Relaxed point defects in HfCaAu2O4 (P2/m)

Each is one defect in a periodic cell, named by the atoms that it adds and removes. Nearby atoms may have rearranged, and its site needn't be the most stable one. Unless it was free, the lattice is the bulk crystal's, which may come from another functional.

One interstitial Au atom (Au17Ca8Hf8O32, charge +1), relaxed in r2SCAN:
65
Lattice="-3.9913 6.704 -6.0625 -3.9913 -6.704 -6.0625 -12.0217 0 0.0281" pbc="T T T"
O -18.234 0.081 -11.07
O -12.189 0.058 -11.14
Au -9.233 1.576 -9.159
Au -15.018 -1.669 -9.116
Au -8.939 -1.664 -9.097
Au -11.926 0.082 -9.136
Au -6.004 0.099 -9.073
Au -14.983 1.68 -9.095
Au -7.08 2.908 -8.566
O -15.223 -5.025 -7.086
O -9.198 -5.011 -7.09
O -11.694 -3.344 -7.101
O -5.736 -3.319 -7.111
O -15.265 -1.659 -7.117
O -9.167 -1.673 -7.084
O -11.727 0.05 -7.117
O -15.167 1.689 -7.081
O -9.215 1.656 -7.115
O -11.787 3.39 -7.071
O -15.083 5.057 -7.051
O -9.156 5.057 -7.086
O -5.773 0.066 -7.048
O -5.764 3.344 -6.945
Ca -13.029 -1.648 -6.343
Ca -12.996 -5.015 -6.153
Ca -6.987 -5.029 -6.231
Ca -6.984 -1.665 -6.102
Hf -15.994 0.012 -6.062
Hf -9.98 0.012 -6.069
Hf -15.976 3.364 -6.059
Hf -9.992 3.364 -6.114
Hf -16.014 -3.341 -6.04
Hf -9.972 -3.341 -6.026
Ca -12.978 1.689 -6.03
Ca -6.964 5.04 -5.981
Ca -12.973 5.051 -5.916
Ca -6.938 1.672 -5.81
O -14.199 -3.318 -5.191
O -4.879 -5.042 -5.091
O -8.176 -3.371 -5.071
O -4.795 -1.66 -5.056
O -14.193 -0.046 -5.1
O -10.793 1.697 -5.054
O -10.765 5.034 -5.051
O -4.739 5.053 -5.052
O -10.804 -5.032 -5.05
O -10.739 -1.633 -5.023
O -8.234 -0.025 -5.019
O -4.704 1.676 -5.024
O -14.226 3.345 -5.025
O -8.269 3.367 -5.038
Au -12.879 -2.875 -3.581
Au -13.96 -0.073 -3.076
Au -7.99 -3.342 -3.039
Au -4.977 -1.647 -3.042
Au -10.723 -1.549 -2.981
Au -8.036 -0.054 -3.002
Au -11.02 1.696 -3.041
Au -4.953 1.692 -3.026
Au -13.999 3.369 -3.022
Au -7.988 3.362 -3.039
O -1.729 -0.06 -1.078
O -7.773 -0.03 -0.998
Hf -12 0.01 0
Hf -5.99 0.013 -0.006

O in place of one Ca atom (Au16Ca7Hf8O33, charge -2), loosely relaxed in r2SCAN:
64
Lattice="-3.9913 6.704 -6.0625 -3.9913 -6.704 -6.0625 -12.0217 0 0.0281" pbc="T T T"
Hf -13.995 0.054 -12.05
O -12.13 -0.004 -11.144
O -18.453 -0.453 -10.777
Au -18.005 -3.304 -9.062
Au -8.981 -1.653 -9.112
Au -15.009 -1.639 -9.086
Au -11.981 -0.016 -9.117
Au -8.953 1.686 -9.121
Au -14.945 1.693 -9.021
Au -6.027 3.378 -9.048
Au -6.073 -0.05 -8.883
O -15.507 -4.88 -7.263
O -11.616 -3.265 -7.152
O -9.139 -1.664 -7.078
O -15.197 -1.623 -7.067
O -11.816 -0.033 -7.089
O -9.165 1.712 -7.106
O -11.77 3.394 -7.087
O -15.198 5.015 -7.079
O -9.119 5.018 -7.055
O -9.135 -5.003 -7.035
O -5.832 -3.249 -7.048
O -15.195 1.703 -7.015
O -5.71 3.324 -7.04
O -5.752 0.084 -6.931
Hf -10.006 -0.001 -6.161
Ca -12.96 5.186 -6.204
Ca -6.964 -5.001 -6.087
Hf -15.996 -3.326 -6.073
Ca -12.999 -1.821 -6.058
Ca -12.99 1.697 -6.09
Hf -9.991 3.392 -6.091
Ca -6.962 5.04 -6.112
Hf -10.025 -3.373 -6.014
Ca -7.001 -1.627 -5.981
Hf -3.945 0.026 -5.992
Ca -6.984 1.724 -5.969
Hf -3.958 3.41 -5.992
O -13.935 -6.181 -5.741
O -4.765 -5.036 -5.071
O -8.184 -3.328 -5.051
O -14.158 -0.009 -5.056
O -8.294 0.059 -5.083
O -10.81 1.681 -5.134
O -8.248 3.385 -5.054
O -4.835 5.073 -5.078
O -10.811 -1.639 -5.047
O -4.818 -1.615 -5.034
O -4.749 1.716 -4.988
O -14.163 3.389 -5.044
O -10.832 5.046 -5.042
O -10.671 -5.011 -4.948
O -14.404 -3.215 -4.924
Au -11.154 1.74 -3.154
Au -7.9 0.005 -3.11
Au -7.947 3.392 -3.053
Au -7.994 -3.329 -3.04
Au -11.001 -1.655 -3.032
Au -4.97 -1.649 -3.012
Au -13.956 0.003 -3.036
Au -4.946 1.711 -2.976
O -7.486 -0.094 -1.178
O -1.739 0.006 -1.048
Hf -11.941 0.098 -0.093

O in place of one Ca atom (Au16Ca7Hf8O33, charge -4), loosely relaxed in r2SCAN:
64
Lattice="-3.9913 6.704 -6.0625 -3.9913 -6.704 -6.0625 -12.0217 0 0.0281" pbc="T T T"
Hf -13.927 0.045 -12
O -12.046 -0.008 -11.124
O -18.408 -0.139 -11.023
Au -11.932 -3.36 -9.065
Au -11.943 0.001 -9.093
Au -6.119 -0.043 -9.079
Au -8.956 1.684 -9.119
Au -5.998 -3.258 -8.993
Au -9.037 -1.704 -8.986
Au -15.025 -1.612 -9.036
Au -14.927 1.675 -8.954
Au -11.975 3.375 -9.039
Au -6.018 3.382 -8.954
O -15.426 -4.54 -7.197
O -11.586 -3.294 -7.096
O -11.845 0.002 -7.056
O -5.778 0.036 -7.064
O -9.207 1.715 -7.089
O -15.374 4.718 -7.067
O -9.097 -4.968 -6.974
O -5.837 -3.199 -6.958
O -9.149 -1.668 -6.966
O -15.214 -1.633 -7.017
O -15.18 1.709 -6.951
O -5.741 3.255 -6.956
O -11.771 3.412 -7.022
O -9.084 4.979 -6.993
Ca -13.025 5.304 -6.323
Ca -6.887 -5.018 -6.1
Ca -13.023 -1.816 -6.076
Hf -15.999 0.036 -6.066
Hf -10.033 0.01 -6.116
Ca -6.883 5.041 -6.122
Ca -7.023 -1.601 -5.95
Ca -13.016 1.732 -5.982
Ca -7.01 1.683 -6.02
Hf -10.008 3.4 -5.989
Hf -10.031 -3.373 -5.903
Hf -4.022 -3.276 -5.862
Hf -4.006 3.386 -5.795
O -4.76 -5.008 -5.067
O -8.321 0.078 -5.055
O -10.814 1.675 -5.083
O -8.159 -3.343 -4.992
O -10.851 -1.629 -5.024
O -4.863 -1.513 -4.974
O -14.207 -0.013 -5.048
O -4.832 1.586 -4.953
O -8.228 3.359 -5.013
O -10.816 5.087 -4.998
O -10.654 -5.054 -4.888
O -14.162 3.408 -4.941
O -4.956 4.896 -4.909
O -14.333 -3.171 -4.841
Au -7.805 0.045 -3.107
Au -11.076 1.999 -3.105
Au -11.143 -1.895 -3.027
Au -4.984 -1.625 -2.95
Au -13.918 -0.003 -3.039
Au -4.972 1.669 -2.93
O -10.14 0.045 -1.625
O -7.347 -0.07 -1.176
O -1.625 0.018 -1.061
Hf -11.629 0.183 -0.422

O in place of one Ca atom (Au16Ca7Hf8O33, charge -3, atomic moments summing to 0.9 μB), relaxed in r2SCAN:
64
Lattice="-3.9913 6.704 -6.0625 -3.9913 -6.704 -6.0625 -12.0217 0 0.0281" pbc="T T T"
Hf -13.988 0.045 -11.987
O -18.315 -0.034 -11.158
O -12.133 0.002 -11.051
Au -18.055 0.013 -9.165
Au -8.956 -1.586 -9.063
Au -8.98 1.631 -9.104
Au -5.953 -3.308 -8.958
Au -15.027 -1.67 -9.031
Au -11.98 0.008 -9.022
Au -14.947 1.704 -8.968
Au -6.004 3.452 -8.881
O -5.742 0.048 -7.157
O -11.6 -3.274 -7.139
O -9.215 1.668 -7.074
O -11.762 3.381 -7.054
O -9.12 -5.016 -6.997
O -15.279 -4.616 -7.047
O -15.206 -1.68 -7.005
O -9.174 -1.612 -7.031
O -11.803 -0.009 -6.989
O -15.177 1.74 -6.952
O -15.169 4.707 -6.988
O -9.101 5.03 -6.999
O -5.783 -3.269 -6.938
O -5.687 3.338 -6.889
Ca -12.993 5.191 -6.188
Ca -13.021 -1.834 -6.052
Ca -7.007 -1.606 -6.076
Hf -15.989 0.025 -6.101
Ca -6.988 1.682 -6.092
Hf -9.984 3.382 -6.054
Ca -6.934 -5.02 -6.039
Hf -10.017 -3.376 -5.986
Hf -10.027 -0.003 -5.992
Ca -13 1.71 -5.984
Ca -6.913 5.065 -6.014
Hf -4.01 -3.306 -5.8
Hf -3.975 3.391 -5.745
O -4.776 -5.069 -5.052
O -14.222 -0.01 -5.057
O -8.212 3.342 -5.056
O -8.164 -3.3 -5.043
O -10.821 -1.696 -4.986
O -4.88 -1.502 -4.997
O -8.24 0.059 -5.044
O -4.824 1.591 -4.974
O -10.791 1.734 -5.008
O -10.83 5.043 -5
O -4.777 5.12 -5.015
O -10.667 -5.012 -4.906
O -14.124 3.384 -4.895
O -14.347 -3.124 -4.755
Au -7.833 0.019 -3.063
Au -7.974 -3.312 -3.02
Au -10.991 -2.058 -2.957
Au -5.001 -1.594 -2.966
Au -14.025 0.003 -3.033
Au -4.981 1.644 -2.954
Au -10.962 2.096 -2.977
Au -7.924 3.359 -3.047
O -10.803 0.026 -2.165
O -7.502 -0.072 -1.1
O -1.74 0.018 -1.041
Hf -11.783 0.113 -0.368

O in place of one Hf atom (Au16Ca8Hf7O33, charge -4), loosely relaxed in r2SCAN:
64
Lattice="-3.9913 6.704 -6.0625 -3.9913 -6.704 -6.0625 -12.0217 0 0.0281" pbc="T T T"
O -18.508 -0.003 -11.62
O -12.282 0 -11.128
O -17.292 0.001 -10.737
Au -12 -3.35 -9.056
Au -6.024 -3.326 -9.112
Au -9.051 -1.81 -9.057
Au -15.05 -1.606 -9.055
Au -12.045 0.001 -9.144
Au -15.051 1.608 -9.056
Au -9.051 1.815 -9.056
Au -6.024 3.329 -9.112
Au -12.001 3.351 -9.055
Au -17.744 0.005 -8.81
O -15.032 -4.448 -7.321
O -15.03 4.45 -7.322
O -11.752 -3.367 -7.053
O -5.828 -3.278 -7.101
O -11.819 0 -7.148
O -5.827 3.278 -7.102
O -11.75 3.365 -7.053
O -9.244 -4.972 -7.026
O -9.154 -1.728 -7.035
O -15.275 -1.565 -7.039
O -15.275 1.564 -7.04
O -9.154 1.727 -7.035
O -9.243 4.969 -7.025
O -5.866 -0.001 -6.847
Ca -13.153 -5.049 -6.185
Ca -13.076 -1.699 -6.177
Hf -10.006 -0.001 -6.233
Ca -13.076 1.698 -6.177
Ca -13.15 5.048 -6.185
Ca -6.95 -5.039 -6.053
Hf -4.031 -3.383 -6.068
Hf -4.029 3.386 -6.07
Ca -6.951 5.037 -6.053
Ca -7.01 -1.708 -5.95
Ca -7.009 1.707 -5.954
Hf -10.063 -3.362 -5.93
Hf -4.005 0.001 -5.916
Hf -10.063 3.361 -5.927
O -10.903 -1.584 -5.16
O -10.902 1.583 -5.158
O -14.133 0 -5.141
O -8.335 0 -5.07
O -10.838 -5.062 -5.02
O -8.267 -3.364 -4.998
O -14.237 -3.322 -5.033
O -4.83 -1.66 -4.985
O -4.829 1.663 -4.986
O -14.235 3.322 -5.033
O -8.265 3.361 -4.999
O -10.84 5.061 -5.019
O -5.014 -4.664 -4.947
O -5.012 4.667 -4.948
Au -10.99 -1.915 -3.183
Au -10.99 1.915 -3.181
Au -8.03 0.001 -3.08
Au -2.235 -0.001 -3.146
Au -5.021 -1.688 -2.974
Au -5.021 1.691 -2.974
O -2.388 -0.001 -1.21
O -7.766 0 -1.09
Hf -6.04 -0.001 -0.036

O in place of one Hf atom (Au16Ca8Hf7O33, charge -6), loosely relaxed in r2SCAN:
64
Lattice="-3.9913 6.704 -6.0625 -3.9913 -6.704 -6.0625 -12.0217 0 0.0281" pbc="T T T"
Hf -13.972 0.002 -12.018
O -12.14 -0.003 -11.091
O -17.583 0.003 -10.951
Au -6.045 -3.26 -9.054
Au -12.014 0.001 -9.093
Au -6.045 3.254 -9.056
Au -11.991 -3.37 -8.959
Au -9.087 -1.822 -9.004
Au -15.042 -1.595 -8.977
Au -17.768 0.003 -8.999
Au -15.041 1.598 -8.977
Au -9.081 1.824 -9
Au -11.99 3.376 -8.96
O -15.214 -4.357 -7.299
O -15.209 4.353 -7.298
O -11.893 0.002 -7.084
O -5.85 -3.227 -7.034
O -9.179 -1.771 -6.99
O -15.246 -1.587 -6.962
O -5.845 0.002 -6.955
O -15.246 1.585 -6.962
O -9.178 1.773 -6.986
O -5.85 3.221 -7.036
O -9.195 -4.913 -6.923
O -11.763 -3.389 -6.945
O -11.766 3.391 -6.945
O -9.199 4.914 -6.925
Ca -13.262 -5.192 -6.441
Ca -13.261 5.194 -6.437
Hf -10.02 0.001 -6.257
Ca -6.949 -5.013 -6.064
Ca -6.954 5.009 -6.075
Hf -4.056 -3.352 -5.952
Ca -13.076 -1.724 -6.015
Hf -4.043 -0.001 -5.979
Ca -13.078 1.727 -6.012
Hf -4.057 3.349 -5.955
Ca -7.028 -1.671 -5.927
Ca -7.026 1.671 -5.914
Hf -10.084 -3.364 -5.789
Hf -10.087 3.368 -5.789
O -10.88 -1.532 -5.122
O -14.195 0 -5.079
O -8.358 -0.001 -5.115
O -10.881 1.535 -5.122
O -14.25 -3.391 -4.986
O -14.255 3.393 -4.983
O -10.795 -5.098 -4.927
O -5.037 -4.707 -4.898
O -8.248 -3.331 -4.909
O -4.864 -1.602 -4.928
O -4.859 1.603 -4.925
O -8.252 3.333 -4.908
O -5.046 4.7 -4.903
O -10.798 5.103 -4.928
Au -11.054 -1.892 -3.153
Au -11.054 1.89 -3.153
Au -7.865 -0.001 -3.145
Au -2.195 -0.003 -3.087
Au -5.046 -1.683 -2.892
Au -5.034 1.686 -2.888
O -9.943 0 -1.945
O -7.433 0 -1.163
O -2.311 0 -1.151

O in place of one Hf atom (Au16Ca8Hf7O33, charge -3, atomic moments summing to 0.9 μB), loosely relaxed in r2SCAN:
64
Lattice="-3.9913 6.704 -6.0625 -3.9913 -6.704 -6.0625 -12.0217 0 0.0281" pbc="T T T"
O -18.516 -0.001 -11.61
O -12.289 0.002 -11.113
O -17.303 0.003 -10.771
Au -12.002 -3.346 -9.06
Au -6.016 -3.319 -9.105
Au -15.056 -1.612 -9.063
Au -12.045 0 -9.133
Au -15.061 1.612 -9.06
Au -9.053 1.824 -9.053
Au -12.002 3.342 -9.061
Au -6.014 3.325 -9.103
Au -9.061 -1.817 -9.049
Au -17.714 0.009 -8.855
O -15.032 -4.448 -7.318
O -15.036 4.453 -7.318
O -11.75 -3.356 -7.062
O -5.828 -3.28 -7.103
O -11.816 0.001 -7.139
O -5.827 3.284 -7.101
O -11.751 3.354 -7.062
O -9.242 -4.976 -7.031
O -9.152 -1.722 -7.032
O -15.271 -1.563 -7.047
O -15.269 1.564 -7.044
O -9.152 1.721 -7.036
O -9.238 4.976 -7.03
O -5.863 0 -6.892
Ca -13.137 -5.028 -6.218
Ca -13.07 -1.692 -6.175
Hf -10.006 0 -6.216
Ca -13.069 1.691 -6.168
Ca -13.136 5.028 -6.217
Hf -4.025 -3.381 -6.068
Hf -4.024 3.385 -6.064
Ca -6.953 -5.039 -6.027
Ca -6.954 5.038 -6.018
Hf -10.058 -3.359 -5.939
Ca -7.014 -1.703 -5.944
Hf -4.007 0.001 -5.933
Ca -7.014 1.703 -5.948
Hf -10.057 3.358 -5.943
O -10.903 -1.592 -5.155
O -10.9 1.591 -5.154
O -14.15 -0.003 -5.116
O -8.329 0.001 -5.061
O -10.852 -5.057 -5.024
O -8.266 -3.363 -4.999
O -14.229 -3.327 -5.018
O -4.83 -1.65 -4.99
O -4.83 1.654 -4.992
O -14.228 3.329 -5.02
O -8.267 3.36 -4.998
O -10.85 5.056 -5.028
O -5.006 -4.656 -4.943
O -5.004 4.661 -4.94
Au -10.991 -1.921 -3.18
Au -10.985 1.915 -3.178
Au -8.039 0.001 -3.072
Au -2.266 -0.017 -3.124
Au -5.019 -1.678 -2.977
Au -5.028 1.682 -2.979
O -2.399 -0.004 -1.201
O -7.772 -0.001 -1.084
Hf -6.034 0 -0.036

O in place of one Hf atom (Au16Ca8Hf7O33, charge -5, atomic moments summing to 0.9 μB), relaxed in r2SCAN:
64
Lattice="-3.9913 6.704 -6.0625 -3.9913 -6.704 -6.0625 -12.0217 0 0.0281" pbc="T T T"
Hf -13.959 0.001 -11.972
O -12.141 -0.002 -11.065
O -17.592 0 -10.968
Au -6.041 -3.28 -9.062
Au -12.005 -0.002 -9.066
Au -6.038 3.277 -9.062
Au -11.997 -3.359 -8.995
Au -9.095 -1.812 -8.985
Au -15.063 -1.611 -8.984
Au -17.779 0.004 -9.016
Au -15.064 1.615 -8.987
Au -9.089 1.813 -8.983
Au -11.997 3.36 -8.994
O -15.214 -4.461 -7.244
O -15.213 4.461 -7.244
O -11.851 0.001 -7.059
O -11.759 -3.381 -6.984
O -5.834 -3.251 -7.044
O -9.189 -1.722 -6.971
O -15.261 -1.607 -6.97
O -5.848 0.001 -6.98
O -15.263 1.606 -6.972
O -9.188 1.722 -6.969
O -5.834 3.246 -7.045
O -11.76 3.383 -6.983
O -9.193 -4.945 -6.943
O -9.197 4.944 -6.944
Ca -13.216 -5.152 -6.375
Ca -13.217 5.154 -6.377
Ca -6.938 -5.023 -6.06
Hf -10.033 0.001 -6.141
Ca -6.942 5.021 -6.067
Ca -13.082 -1.719 -6.045
Ca -7.026 -1.678 -5.983
Hf -4.046 0 -5.999
Ca -13.083 1.721 -6.046
Ca -7.026 1.678 -5.976
Hf -10.068 -3.371 -5.85
Hf -4.056 -3.365 -5.947
Hf -4.058 3.365 -5.946
Hf -10.069 3.372 -5.847
O -10.906 -1.587 -5.089
O -14.202 0.001 -5.104
O -10.907 1.588 -5.089
O -14.241 -3.382 -4.992
O -8.319 -0.001 -5.032
O -14.243 3.382 -4.992
O -10.806 -5.069 -4.938
O -5.042 -4.69 -4.875
O -8.252 -3.33 -4.939
O -4.885 -1.597 -4.94
O -4.882 1.598 -4.939
O -8.252 3.331 -4.94
O -5.047 4.691 -4.878
O -10.804 5.072 -4.936
Au -11.14 -1.945 -3.126
Au -7.829 -0.001 -3.063
Au -2.207 -0.001 -3.108
Au -11.142 1.947 -3.127
Au -5.051 -1.664 -2.911
Au -5.043 1.662 -2.909
O -9.764 0.002 -2.047
O -2.32 0.001 -1.169
O -7.455 0.001 -1.105

O in place of one Au atom (Au15Ca8Hf8O33, charge -1), loosely relaxed in r2SCAN:
64
Lattice="-3.9913 6.704 -6.0625 -3.9913 -6.704 -6.0625 -12.0217 0 0.0281" pbc="T T T"
O -18.219 0.017 -11.117
O -12.254 0.009 -11.138
Au -11.991 -3.345 -9.073
Au -8.99 -1.816 -9.113
Au -15.022 -1.635 -9.064
Au -17.929 -0.007 -9.111
Au -12.048 0.011 -9.121
Au -15.011 1.663 -9.074
Au -12.025 3.378 -9.046
O -8.787 0.672 -7.823
O -15.187 -5.02 -7.081
O -9.179 -4.986 -7.071
O -5.764 -3.334 -7.095
O -9.2 -1.82 -7.098
O -11.799 0.036 -7.108
O -5.702 -0.006 -7.116
O -15.188 1.676 -7.05
O -9.201 1.929 -7.133
O -5.761 3.384 -7.122
O -9.197 5.032 -7.068
O -15.216 5.055 -7.085
O -11.753 -3.354 -7.049
O -15.205 -1.656 -7.045
O -11.78 3.387 -7.031
Hf -9.954 0.034 -6.236
Ca -7.027 1.678 -6.244
Ca -13.015 -5.02 -6.09
Ca -13.009 -1.655 -6.101
Ca -7.019 -1.654 -6.147
Hf -16.012 3.38 -6.083
Ca -7.002 5.033 -6.058
Ca -13.04 5.061 -6.095
Hf -4.035 -6.625 -5.991
Ca -6.972 -5.003 -6.005
Hf -4.028 -3.398 -6.012
Hf -10.02 -3.333 -5.957
Hf -3.995 -0.002 -6.028
Ca -13.003 1.688 -6.032
Hf -10.041 3.409 -5.956
O -4.803 -5.005 -5.066
O -14.22 -3.334 -5.065
O -10.806 -1.604 -5.078
O -8.246 0.037 -5.116
O -10.819 1.668 -5.063
O -4.844 1.704 -5.075
O -14.252 3.377 -5.05
O -4.812 5.025 -5.062
O -10.841 -5.066 -5.038
O -8.213 -3.324 -5.008
O -4.837 -1.668 -5.041
O -14.224 0.007 -5.02
O -8.214 3.361 -5.038
O -10.841 5.083 -5.035
Au -13.986 -3.325 -3.054
Au -8.022 0.023 -3.094
Au -11.019 -1.628 -3.048
Au -5.031 -1.65 -3.026
Au -2.004 -0.002 -3.021
Au -11.002 1.668 -3.04
Au -5.025 1.7 -3.044
Au -14.02 3.377 -3.025
O -7.792 0.015 -1.063
O -1.788 0.007 -1.001
Hf -6.006 0.037 -0.083

O in place of one Au atom (Au15Ca8Hf8O33, charge -3), loosely relaxed in r2SCAN:
64
Lattice="-3.9913 6.704 -6.0625 -3.9913 -6.704 -6.0625 -12.0217 0 0.0281" pbc="T T T"
O -18.189 -0.116 -11.135
O -12.245 -0.043 -11.039
Au -14.991 -1.724 -9.05
Au -8.947 -1.71 -9.118
Au -17.992 -0.092 -9.113
Au -14.972 1.7 -9.111
Au -17.91 -3.384 -8.996
Au -12.046 -0.039 -9.023
Au -12.18 3.317 -9.018
Au -6.006 3.335 -9.017
O -15.125 -5.055 -7.053
O -9.173 -5.081 -7.084
O -11.881 -3.38 -7.051
O -9.143 -1.686 -7.101
O -5.799 -0.072 -7.108
O -9.163 1.635 -7.055
O -15.125 1.755 -7.086
O -15.135 4.88 -7.097
O -5.712 -3.393 -7.023
O -15.168 -1.731 -7.035
O -11.797 -0.036 -7.021
O -11.743 3.315 -7.04
O -5.749 3.328 -7.016
O -9.156 5.016 -7.023
Hf -10.012 -3.367 -6.207
Hf -15.947 -0.023 -6.248
Hf -9.957 0.017 -6.117
Ca -6.988 1.612 -6.102
Hf -9.931 3.259 -6.124
Ca -6.968 5.034 -6.051
Ca -13.066 -5.043 -5.959
Ca -12.972 1.674 -5.996
Hf -3.965 3.335 -5.981
Ca -12.973 4.972 -6.042
Hf -10.002 6.677 -6.024
Ca -13.062 -1.718 -5.948
Ca -6.905 -1.782 -5.729
Ca -6.873 -5.007 -5.631
Hf -4.267 -3.44 -5.576
O -10.846 -5.049 -5.073
O -10.827 -1.701 -5.091
O -14.219 0.052 -5.077
O -4.789 1.644 -5.085
O -4.79 5.002 -5.069
O -4.629 -5.382 -4.983
O -8.495 -3.389 -4.962
O -4.615 -1.321 -4.956
O -8.245 -0.031 -5.001
O -10.803 1.655 -5.023
O -14.205 3.329 -4.961
O -8.186 3.323 -5.047
O -10.793 4.98 -5.022
O -14.296 -3.378 -4.919
O -5.867 -3.34 -4.441
Au -10.98 -1.76 -3.064
Au -4.97 1.651 -3.055
Au -14.022 0.019 -3.04
Au -8.022 -0.029 -2.984
Au -10.976 1.663 -2.992
Au -8.017 3.332 -3.021
Au -4.863 -1.436 -2.948
O -7.786 -0.02 -0.971
O -1.817 -0.002 -1.033
Hf -11.98 0.008 -0.121

O in place of one Au atom (Au15Ca8Hf8O33, charge -2, atomic moments summing to 0.9 μB), relaxed in r2SCAN:
64
Lattice="-3.9913 6.704 -6.0625 -3.9913 -6.704 -6.0625 -12.0217 0 0.0281" pbc="T T T"
Hf -8.041 0.103 -12.029
O -12.253 0.032 -11.159
O -18.225 0.046 -11.123
Au -12.022 0.021 -9.154
Au -9.037 -1.88 -9.056
Au -17.823 0.056 -9.137
Au -11.95 -3.344 -9.035
Au -15.044 -1.591 -9.039
Au -15.045 1.651 -9.04
Au -12.013 3.416 -9.018
O -8.369 -0.047 -7.95
O -11.772 0.033 -7.153
O -15.222 -5.007 -7.082
O -5.762 -3.32 -7.112
O -9.332 -1.997 -7.074
O -5.594 0.05 -7.139
O -9.276 1.979 -7.09
O -5.743 3.42 -7.132
O -15.232 5.082 -7.059
O -9.217 -4.968 -7.027
O -11.765 -3.369 -7
O -15.211 -1.63 -7.011
O -15.188 1.696 -7.012
O -11.793 3.423 -6.999
O -9.194 5.036 -7.049
Hf -9.829 0.085 -6.478
Ca -7.086 -1.59 -6.361
Ca -7.091 1.688 -6.431
Ca -13.041 -5.021 -6.146
Ca -12.984 -1.633 -6.108
Ca -12.974 1.688 -6.066
Hf -16.011 3.393 -6.067
Ca -13.029 5.08 -6.076
Ca -7.003 -4.968 -6.01
Hf -4.041 -3.368 -6.004
Ca -7.019 5.04 -6.045
Hf -4.004 0.02 -5.933
Hf -10.023 3.334 -5.914
Hf -10.075 -3.342 -5.788
O -8.248 0.036 -5.176
O -4.82 -4.977 -5.054
O -14.224 -3.325 -5.073
O -10.839 1.641 -5.057
O -14.239 3.384 -5.052
O -10.903 -5.12 -5.004
O -8.194 -3.288 -4.985
O -4.872 -1.657 -5.027
O -10.84 -1.582 -5.05
O -14.188 0.024 -5.005
O -4.85 1.744 -5.036
O -8.174 3.364 -4.999
O -4.812 5.041 -5.014
O -10.87 5.159 -5.006
Au -8.045 0.021 -3.156
Au -13.976 -3.3 -3.065
Au -11.037 -1.609 -3.032
Au -5.052 -1.643 -3.005
Au -1.994 0.009 -3.003
Au -11.021 1.651 -3.046
Au -5.067 1.756 -3.001
Au -14.006 3.378 -3.038
O -7.802 0.018 -1.117
O -1.797 0.02 -0.981
Hf -6.036 0.012 -0.091

Ca in place of one O atom (Au16Ca9Hf8O31, charge +2), loosely relaxed in r2SCAN:
64
Lattice="-3.9913 6.704 -6.0625 -3.9913 -6.704 -6.0625 -12.0217 0 0.0281" pbc="T T T"
O -18.296 0.068 -11.141
O -12.536 0.2 -10.783
Au -15.436 2 -10.234
Au -10.972 -0.603 -9.656
Au -8.751 -1.796 -9.16
Au -15.062 -1.699 -9.09
Au -18.009 0.061 -9.114
Au -9.038 1.686 -9.139
Au -6.133 -3.25 -9.041
Ca -13.312 0.883 -8.647
O -9.139 -1.61 -7.158
O -5.717 3.248 -7.191
O -15.386 -5.046 -7.141
O -11.782 -3.297 -7.115
O -15.201 -1.67 -7.082
O -5.757 0.026 -7.11
O -14.998 1.593 -7.054
O -9.207 1.726 -7.133
O -15.212 5.044 -7.131
O -9.208 5.119 -7.074
O -9.281 -5.024 -6.996
O -5.901 -3.322 -7.037
O -11.952 0.13 -6.963
O -11.856 3.334 -7.043
Ca -13.199 -5.005 -6.423
Ca -6.966 4.911 -6.303
Hf -9.989 -3.217 -6.169
Hf -10.085 0.078 -6.165
Hf -15.93 3.267 -6.218
Hf -4.079 -3.332 -6.098
Hf -15.998 0.037 -6.081
Hf -10.031 3.369 -6.107
Hf -10.063 6.67 -6.067
Hf -4.058 6.678 -6.064
Ca -7.011 -1.597 -5.986
Ca -6.993 1.669 -6.018
Ca -13.058 5.065 -6.024
Ca -7.078 -5.009 -5.946
Ca -13.019 -1.688 -5.905
Ca -13.014 1.687 -5.529
O -4.85 -5.011 -5.077
O -14.315 -3.421 -5.12
O -4.829 -1.663 -5.061
O -10.793 -1.601 -5.106
O -8.34 0.058 -5.054
O -4.787 1.7 -5.059
O -8.246 3.396 -5.107
O -4.762 4.911 -5.127
O -8.312 -3.265 -5.011
O -10.739 1.744 -5.031
O -14.325 3.441 -4.972
O -10.874 5.006 -5.041
O -14.33 -0.073 -4.915
Au -13.99 -3.475 -3.12
Au -10.994 -1.673 -3.081
Au -8.001 3.385 -3.085
Au -8.045 -3.208 -2.998
Au -5.02 -1.618 -3.049
Au -8.062 0.051 -3.048
Au -11.04 1.691 -3.047
Au -5.048 1.692 -3.01
Au -2.118 -0.03 -2.941
O -7.803 0.022 -1.012
O -1.893 0.027 -0.935
